Relaxed structures: P63/mmc Tb(0001) on Im-3m W(110)

5 cells of Tb(0001) on 8 of W(110), with [1-100] along [001]; the film is strained by +0.3% and −1.7% in the plane and +0.6% along its normal. The learned potential PET-MAD placed the film on the substrate, for up to three pairs of terminations. DFT then relaxed up to 6 Å on each side of the interface, with the rest of the substrate held and the rest of the film rigid, and the same atoms of each slab alone.

The strained slab of P63/mmc Tb(0001) alone (Tb25), relaxed in r2SCAN+rVV10:
25
Lattice="-3.6475 -5.1584 0 5.4713 -7.7376 0 0 0 25.6" pbc="T T F"
Tb 0.427 -9.005 7.173
Tb 3.71 -7.455 7.175
Tb 0.792 -5.394 7.175
Tb -2.125 -3.329 7.174
Tb 1.157 -1.782 7.175
Tb 1.265 -10.906 9.929
Tb 1.628 -7.296 9.929
Tb -1.289 -5.233 9.928
Tb 1.994 -3.685 9.928
Tb -0.925 -1.622 9.929
Tb 0.426 -8.995 12.802
Tb 3.708 -7.447 12.802
Tb 0.79 -5.384 12.802
Tb -2.128 -3.32 12.802
Tb 1.155 -1.773 12.802
Tb 1.264 -10.908 15.679
Tb 1.628 -7.298 15.679
Tb -1.29 -5.234 15.679
Tb 1.993 -3.687 15.679
Tb -0.925 -1.623 15.679
Tb 0.427 -9.005 18.427
Tb 3.71 -7.458 18.427
Tb 0.792 -5.394 18.427
Tb -2.126 -3.331 18.427
Tb 1.157 -1.784 18.427
